Relaxed structures from a DFT study of Zn at the Σ11 (113)[1-10] symmetric tilt grain boundary in fcc Ir

They can include metastable forms and reference structures, such as a clean host or a free molecule. Learned potentials proposed many of the starting structures, and made any amorphous part.

A slab (154 Ir and 1 Zn atoms), relaxed in r2SCAN with the first 21 atoms held:
155
Lattice="9.5158 -4.5086 0 0 9.0173 0 0 0 37.1" pbc="T T F"
Ir 2.036 0.199 17.839
Ir 4.755 0.199 17.839
Ir 7.474 0.199 17.839
Ir 0.677 4.708 17.839
Ir 3.396 4.707 17.839
Ir 6.114 4.707 17.839
Ir 8.833 4.707 17.839
Ir 7.474 -2.278 19.133
Ir 0.677 2.231 19.133
Ir 3.396 2.231 19.133
Ir 6.114 2.231 19.133
Ir 8.833 2.231 19.133
Ir 2.036 6.739 19.133
Ir 4.755 6.739 19.133
Ir 2.036 0.206 20.416
Ir 4.755 0.206 20.416
Ir 7.474 0.206 20.416
Ir 0.677 4.715 20.416
Ir 3.396 4.715 20.416
Ir 6.114 4.715 20.416
Ir 8.833 4.715 20.416
Zn 2.037 0.387 5.374
Ir 2.037 6.822 6.446
Ir 4.779 -2.218 6.48
Ir 7.476 -2.206 6.49
Ir 0.67 2.32 6.472
Ir 3.403 2.319 6.472
Ir 6.113 2.302 6.489
Ir 8.81 2.291 6.479
Ir 0.623 -0.204 7.435
Ir 3.444 -0.205 7.438
Ir 6.129 -0.184 7.388
Ir 8.829 -0.175 7.387
Ir 2.034 4.34 7.382
Ir 4.755 4.333 7.389
Ir 7.455 4.324 7.39
Ir 6.118 -2.695 8.666
Ir 8.84 -2.699 8.663
Ir 2.036 1.815 8.657
Ir 4.749 1.809 8.662
Ir 7.47 1.814 8.666
Ir 0.681 6.331 8.653
Ir 3.393 6.332 8.652
Ir 2.037 -0.618 9.798
Ir 4.764 -0.617 9.801
Ir 7.479 -0.618 9.795
Ir 0.676 3.892 9.784
Ir 3.397 3.892 9.784
Ir 6.111 3.89 9.796
Ir 8.826 3.892 9.8
Ir 7.474 -3.076 10.949
Ir 0.678 1.431 10.942
Ir 3.392 1.431 10.942
Ir 6.112 1.433 10.949
Ir 8.833 1.431 10.94
Ir 2.035 5.94 10.934
Ir 4.754 5.939 10.941
Ir 3.398 -1.026 12.099
Ir 6.117 -1.027 12.103
Ir 8.834 -1.026 12.097
Ir 2.036 3.484 12.095
Ir 4.753 3.482 12.097
Ir 7.47 3.481 12.102
Ir 0.674 7.991 12.1
Ir 8.835 -3.484 13.277
Ir 2.036 1.024 13.276
Ir 4.753 1.025 13.276
Ir 7.475 1.025 13.271
Ir 0.678 5.533 13.272
Ir 3.394 5.533 13.272
Ir 6.114 5.534 13.272
Ir 4.755 -1.439 14.426
Ir 7.475 -1.439 14.427
Ir 0.677 3.071 14.425
Ir 3.394 3.071 14.425
Ir 6.112 3.069 14.428
Ir 8.832 3.07 14.427
Ir 2.036 7.58 14.424
Ir 0.675 0.618 15.578
Ir 3.395 0.618 15.578
Ir 6.114 0.617 15.578
Ir 8.832 0.617 15.577
Ir 2.035 5.126 15.577
Ir 4.754 5.126 15.576
Ir 7.472 5.126 15.578
Ir 6.116 -1.841 16.787
Ir 8.835 -1.841 16.787
Ir 2.037 2.667 16.789
Ir 4.756 2.668 16.787
Ir 7.475 2.667 16.786
Ir 0.678 7.176 16.787
Ir 3.397 7.176 16.787
Ir 6.114 -1.836 21.468
Ir 8.833 -1.836 21.468
Ir 2.036 2.672 21.468
Ir 4.754 2.672 21.468
Ir 7.473 2.672 21.468
Ir 0.676 7.181 21.468
Ir 3.395 7.181 21.468
Ir 0.677 0.623 22.691
Ir 3.395 0.623 22.69
Ir 6.114 0.623 22.69
Ir 8.833 0.623 22.69
Ir 2.036 5.132 22.691
Ir 4.755 5.132 22.69
Ir 7.474 5.132 22.69
Ir 4.755 -1.432 23.815
Ir 7.474 -1.432 23.815
Ir 0.677 3.077 23.815
Ir 3.396 3.076 23.815
Ir 6.115 3.076 23.815
Ir 8.833 3.076 23.815
Ir 2.036 7.585 23.815
Ir 8.833 -3.48 25.004
Ir 2.036 1.029 25.004
Ir 4.755 1.029 25.004
Ir 7.474 1.029 25.004
Ir 0.677 5.538 25.004
Ir 3.396 5.537 25.004
Ir 6.114 5.538 25.004
Ir 3.394 -1.021 26.151
Ir 6.113 -1.021 26.151
Ir 8.832 -1.021 26.151
Ir 2.035 3.487 26.151
Ir 4.754 3.487 26.151
Ir 7.473 3.487 26.151
Ir 0.676 7.996 26.151
Ir 7.474 -3.069 27.312
Ir 0.677 1.44 27.312
Ir 3.396 1.44 27.312
Ir 6.115 1.44 27.312
Ir 8.834 1.44 27.312
Ir 2.037 5.949 27.312
Ir 4.755 5.949 27.312
Ir 2.037 -0.64 28.427
Ir 4.755 -0.64 28.426
Ir 7.474 -0.64 28.427
Ir 0.677 3.869 28.427
Ir 3.396 3.869 28.427
Ir 6.115 3.869 28.427
Ir 8.834 3.869 28.427
Ir 6.112 -2.63 29.716
Ir 8.831 -2.63 29.716
Ir 2.034 1.878 29.716
Ir 4.753 1.879 29.716
Ir 7.472 1.879 29.716
Ir 0.675 6.387 29.716
Ir 3.394 6.387 29.716
Ir 0.677 -0.146 30.603
Ir 3.396 -0.146 30.603
Ir 6.115 -0.146 30.603
Ir 8.833 -0.146 30.603
Ir 2.036 4.363 30.603
Ir 4.755 4.363 30.603
Ir 7.474 4.363 30.603

A slab (153 Ir and 1 Zn atoms), relaxed in r2SCAN with the first 21 atoms held:
154
Lattice="9.5158 -4.5086 0 0 9.0173 0 0 0 37.1" pbc="T T F"
Ir 2.036 0.199 17.839
Ir 4.755 0.199 17.839
Ir 7.474 0.199 17.839
Ir 0.677 4.708 17.839
Ir 3.396 4.707 17.839
Ir 6.114 4.707 17.839
Ir 8.833 4.707 17.839
Ir 7.474 -2.278 19.133
Ir 0.677 2.231 19.133
Ir 3.396 2.231 19.133
Ir 6.114 2.231 19.133
Ir 8.833 2.231 19.133
Ir 2.036 6.739 19.133
Ir 4.755 6.739 19.133
Ir 2.036 0.206 20.416
Ir 4.755 0.206 20.416
Ir 7.474 0.206 20.416
Ir 0.677 4.715 20.416
Ir 3.396 4.715 20.416
Ir 6.114 4.715 20.416
Ir 8.833 4.715 20.416
Ir 4.755 -2.203 6.492
Ir 7.474 -2.203 6.492
Ir 0.676 2.305 6.492
Ir 3.396 2.305 6.492
Ir 6.114 2.305 6.492
Ir 8.833 2.305 6.492
Ir 2.036 6.814 6.492
Ir 0.674 -0.181 7.389
Ir 3.393 -0.181 7.389
Ir 6.112 -0.181 7.389
Ir 8.83 -0.181 7.389
Ir 2.033 4.327 7.388
Ir 4.752 4.327 7.389
Ir 7.471 4.327 7.389
Ir 6.114 -2.697 8.665
Ir 8.833 -2.697 8.665
Ir 2.036 1.811 8.665
Ir 4.754 1.811 8.665
Ir 7.473 1.811 8.665
Ir 0.676 6.32 8.665
Ir 3.395 6.32 8.665
Ir 2.037 -0.617 9.792
Ir 4.756 -0.617 9.792
Ir 7.475 -0.617 9.792
Ir 0.678 3.891 9.792
Ir 3.397 3.891 9.792
Ir 6.115 3.891 9.792
Ir 8.834 3.891 9.792
Ir 7.473 -3.077 10.942
Ir 0.676 1.431 10.943
Ir 3.394 1.432 10.942
Ir 6.113 1.432 10.942
Ir 8.832 1.432 10.942
Ir 2.035 5.94 10.943
Ir 4.754 5.94 10.942
Ir 3.395 -1.028 12.097
Ir 6.113 -1.028 12.097
Ir 8.832 -1.028 12.098
Ir 2.035 3.481 12.098
Ir 4.754 3.481 12.097
Ir 7.473 3.481 12.097
Ir 0.676 7.99 12.098
Ir 8.833 -3.485 13.275
Ir 2.036 1.024 13.275
Ir 4.755 1.024 13.275
Ir 7.474 1.024 13.275
Ir 0.677 5.532 13.275
Ir 3.395 5.532 13.275
Ir 6.114 5.532 13.275
Ir 4.754 -1.439 14.425
Ir 7.473 -1.439 14.424
Ir 0.676 3.07 14.425
Ir 3.395 3.07 14.425
Ir 6.114 3.07 14.425
Ir 8.833 3.07 14.425
Ir 2.036 7.579 14.427
Ir 0.676 0.617 15.578
Ir 3.395 0.617 15.578
Ir 6.113 0.617 15.578
Ir 8.832 0.617 15.578
Ir 2.035 5.125 15.578
Ir 4.754 5.126 15.577
Ir 7.473 5.126 15.578
Ir 6.115 -1.842 16.788
Ir 8.834 -1.842 16.787
Ir 2.037 2.667 16.788
Ir 4.756 2.667 16.787
Ir 7.475 2.667 16.788
Ir 0.677 7.175 16.787
Ir 3.397 7.175 16.787
Ir 6.116 -1.835 21.473
Ir 8.833 -1.837 21.47
Ir 2.036 2.671 21.468
Ir 4.755 2.672 21.469
Ir 7.472 2.673 21.473
Ir 0.676 7.18 21.467
Ir 3.396 7.181 21.467
Ir 0.677 0.622 22.689
Ir 3.396 0.621 22.689
Ir 6.115 0.623 22.687
Ir 8.832 0.623 22.687
Ir 2.036 5.13 22.691
Ir 4.757 5.132 22.687
Ir 7.472 5.131 22.687
Ir 4.755 -1.433 23.816
Ir 7.482 -1.431 23.828
Ir 0.68 3.076 23.816
Ir 3.393 3.075 23.816
Ir 6.108 3.078 23.829
Ir 8.834 3.074 23.815
Ir 2.036 7.586 23.816
Ir 8.836 -3.483 24.999
Ir 2.036 1.029 25.008
Ir 4.752 1.026 25
Ir 7.472 1.031 25.002
Ir 0.676 5.535 25.002
Ir 3.396 5.534 25.002
Ir 6.116 5.54 25.002
Ir 3.394 -1.028 26.145
Ir 8.826 -1.024 26.142
Ir 4.76 3.486 26.143
Ir 0.677 7.989 26.145
Ir 6.112 -1.022 26.156
Ir 2.035 3.487 26.151
Ir 7.475 3.487 26.156
Ir 7.48 -3.079 27.311
Ir 6.11 1.428 27.311
Ir 8.827 1.433 27.308
Ir 0.674 1.451 27.308
Ir 3.398 1.451 27.307
Ir 2.036 5.949 27.333
Ir 4.761 5.941 27.309
Ir 4.739 -0.642 28.426
Ir 7.485 -0.639 28.428
Ir 0.691 3.881 28.439
Ir 3.384 3.882 28.438
Ir 6.104 3.869 28.429
Ir 8.851 3.865 28.427
Ir 2.036 -0.644 28.45
Ir 2.038 1.839 29.643
Ir 0.658 6.376 29.645
Ir 3.413 6.377 29.645
Ir 6.123 -2.629 29.705
Ir 8.842 -2.625 29.706
Ir 4.743 1.883 29.705
Ir 7.464 1.881 29.708
Ir 8.79 -0.153 30.609
Ir 0.665 -0.145 30.622
Ir 3.408 -0.146 30.622
Ir 6.109 -0.142 30.598
Ir 4.799 4.356 30.609
Ir 7.48 4.365 30.599
Zn 2.038 4.355 30.712

A slab (153 Ir and 1 Zn atoms), relaxed in r2SCAN with the first 21 atoms held:
154
Lattice="9.5158 -4.5086 0 0 9.0173 0 0 0 37.1" pbc="T T F"
Ir 2.036 0.199 17.839
Ir 4.755 0.199 17.839
Ir 7.474 0.199 17.839
Ir 0.677 4.708 17.839
Ir 3.396 4.707 17.839
Ir 6.114 4.707 17.839
Ir 8.833 4.707 17.839
Ir 7.474 -2.278 19.133
Ir 0.677 2.231 19.133
Ir 3.396 2.231 19.133
Ir 6.114 2.231 19.133
Ir 8.833 2.231 19.133
Ir 2.036 6.739 19.133
Ir 4.755 6.739 19.133
Ir 2.036 0.206 20.416
Ir 4.755 0.206 20.416
Ir 7.474 0.206 20.416
Ir 0.677 4.715 20.416
Ir 3.396 4.715 20.416
Ir 6.114 4.715 20.416
Ir 8.833 4.715 20.416
Ir 4.74 -2.197 6.492
Ir 7.47 -2.212 6.49
Ir 0.735 2.309 6.49
Ir 3.334 2.306 6.49
Ir 6.118 2.298 6.49
Ir 8.847 2.312 6.492
Ir 2.034 6.915 6.463
Zn 2.035 4.416 7.239
Ir 0.632 -0.166 7.414
Ir 3.437 -0.168 7.414
Ir 6.128 -0.185 7.39
Ir 8.823 -0.196 7.402
Ir 4.76 4.31 7.408
Ir 7.455 4.324 7.388
Ir 0.68 6.325 8.64
Ir 3.39 6.325 8.64
Ir 6.115 -2.702 8.663
Ir 8.845 -2.681 8.664
Ir 2.035 1.839 8.674
Ir 4.742 1.827 8.663
Ir 7.474 1.807 8.664
Ir 2.037 -0.602 9.79
Ir 4.755 -0.616 9.796
Ir 7.48 -0.617 9.805
Ir 0.683 3.899 9.8
Ir 3.392 3.899 9.799
Ir 6.11 3.891 9.805
Ir 8.835 3.893 9.798
Ir 7.475 -3.082 10.94
Ir 3.395 1.436 10.95
Ir 6.111 1.427 10.941
Ir 8.832 1.431 10.938
Ir 2.035 5.947 10.918
Ir 4.755 5.94 10.937
Ir 0.676 1.436 10.95
Ir 3.396 -1.03 12.097
Ir 6.111 -1.026 12.102
Ir 8.823 -1.028 12.111
Ir 2.035 3.483 12.095
Ir 4.763 3.479 12.112
Ir 7.476 3.483 12.103
Ir 0.675 7.988 12.097
Ir 8.834 -3.486 13.282
Ir 2.036 1.027 13.275
Ir 4.754 1.022 13.281
Ir 7.473 1.027 13.274
Ir 0.678 5.531 13.273
Ir 3.395 5.531 13.272
Ir 6.116 5.536 13.274
Ir 4.754 -1.439 14.425
Ir 7.479 -1.436 14.421
Ir 0.677 3.069 14.429
Ir 3.394 3.069 14.428
Ir 6.108 3.072 14.42
Ir 8.833 3.07 14.425
Ir 2.035 7.579 14.422
Ir 0.676 0.616 15.58
Ir 3.395 0.616 15.58
Ir 6.115 0.618 15.579
Ir 8.833 0.619 15.578
Ir 2.036 5.125 15.578
Ir 4.754 5.127 15.577
Ir 7.471 5.126 15.578
Ir 6.116 -1.84 16.785
Ir 8.833 -1.842 16.788
Ir 2.037 2.666 16.791
Ir 4.757 2.667 16.788
Ir 7.474 2.668 16.784
Ir 0.677 7.175 16.787
Ir 3.396 7.175 16.787
Ir 6.114 -1.837 21.467
Ir 8.833 -1.836 21.468
Ir 2.036 2.672 21.468
Ir 4.755 2.672 21.468
Ir 7.473 2.672 21.467
Ir 0.676 7.181 21.468
Ir 3.396 7.181 21.468
Ir 0.677 0.623 22.69
Ir 3.396 0.623 22.69
Ir 6.114 0.624 22.69
Ir 8.833 0.623 22.69
Ir 2.036 5.132 22.69
Ir 4.755 5.132 22.69
Ir 7.474 5.132 22.691
Ir 4.755 -1.432 23.815
Ir 7.474 -1.432 23.814
Ir 0.677 3.076 23.815
Ir 3.396 3.077 23.815
Ir 6.115 3.077 23.815
Ir 8.834 3.076 23.815
Ir 2.036 7.585 23.814
Ir 8.833 -3.479 25.004
Ir 2.036 1.029 25.004
Ir 4.755 1.029 25.004
Ir 7.474 1.029 25.004
Ir 0.677 5.538 25.004
Ir 3.396 5.538 25.004
Ir 6.114 5.538 25.004
Ir 3.394 -1.021 26.15
Ir 6.113 -1.021 26.15
Ir 8.832 -1.021 26.15
Ir 2.035 3.487 26.15
Ir 4.754 3.487 26.15
Ir 7.473 3.487 26.15
Ir 0.676 7.996 26.15
Ir 7.474 -3.068 27.311
Ir 0.677 1.44 27.311
Ir 3.396 1.44 27.311
Ir 6.115 1.44 27.311
Ir 8.834 1.44 27.311
Ir 2.037 5.949 27.311
Ir 4.755 5.949 27.311
Ir 2.036 -0.64 28.425
Ir 4.755 -0.639 28.426
Ir 7.474 -0.639 28.426
Ir 0.677 3.869 28.426
Ir 3.396 3.869 28.426
Ir 6.115 3.869 28.426
Ir 8.833 3.869 28.426
Ir 6.112 -2.63 29.715
Ir 8.831 -2.629 29.715
Ir 2.034 1.879 29.715
Ir 4.753 1.879 29.715
Ir 7.472 1.879 29.715
Ir 0.675 6.388 29.716
Ir 3.394 6.388 29.716
Ir 0.677 -0.145 30.602
Ir 3.396 -0.145 30.602
Ir 6.114 -0.145 30.602
Ir 8.833 -0.145 30.602
Ir 2.037 4.363 30.602
Ir 4.755 4.363 30.602
Ir 7.474 4.363 30.602
